Relaxed point defects in Nd3Zn4Si4 (Immm)

Each is one defect in a periodic cell, named by the atoms that it adds and removes. Nearby atoms may have rearranged, and its site needn't be the most stable one. Unless it was free, the lattice is the bulk crystal's, which may come from another functional.

One interstitial N atom (NNd15Si20Zn20), relaxed in r2SCAN with the lattice free:
56
Lattice="-4.2018 -8.3487 0 8.4038 -4.1745 0 -2.101 6.2616 12.3249" pbc="T T T"
Nd 4.195 -8.378 0
Nd -0.017 -8.345 0.008
Nd 0.01 -4.158 0
Nd 4.222 -4.19 0.008
Si 2.084 -10.428 1.193
Si -2.102 -6.26 1.195
Si 2.102 -6.268 1.184
Si 6.306 -6.276 1.195
Si 2.12 -2.108 1.193
Zn -2.088 -8.357 2.326
Zn -2.1 -4.181 2.336
Zn 6.293 -4.179 2.326
Zn 2.092 -8.348 2.35
Zn 2.112 -4.188 2.35
Nd -4.198 -6.259 3.583
Nd 0.001 -6.264 3.603
Nd 4.203 -6.272 3.603
Nd -0.001 -2.102 3.583
Nd 4.203 -2.094 3.58
Si 2.106 -8.357 4.734
Si -2.1 -4.181 4.699
Si 2.099 -4.179 4.734
Si 6.322 -4.167 4.699
Si 2.085 -0.02 4.699
Zn -2.156 -6.274 6.137
Zn 4.213 -4.151 6.141
Zn -2.043 -2.087 6.137
Zn 4.194 -0.036 6.141
Zn 2.102 -6.268 6.196
Zn -4.192 -4.211 6.155
Zn -0.007 -4.15 6.155
Zn 2.112 -2.082 6.169
Zn 6.295 -2.105 6.169
Zn 0.001 -0.006 6.162
Si -0.087 -6.273 7.503
Si -4.112 -2.088 7.503
Si 0.017 -2.084 7.602
Si 4.203 -2.094 7.593
Si -0.015 2.071 7.602
Nd 2.102 -4.251 8.805
Nd -2.1 -4.181 8.758
Nd -2.108 -0.003 8.756
Nd 2.11 -0.009 8.756
Nd 6.305 0.064 8.805
N 2.102 -6.268 9.919
Zn -4.221 -2.094 9.969
Zn -0.004 -2.074 9.982
Zn 4.203 -2.094 9.975
Zn 0.006 2.061 9.982
Zn 4.224 2.081 9.969
Si -0.111 -4.118 11.169
Si 4.089 -0.058 11.176
Si -4.086 0.046 11.176
Si 0.001 -0.006 11.152
Si 0.114 4.106 11.169
Nd 2.102 -6.268 12.253
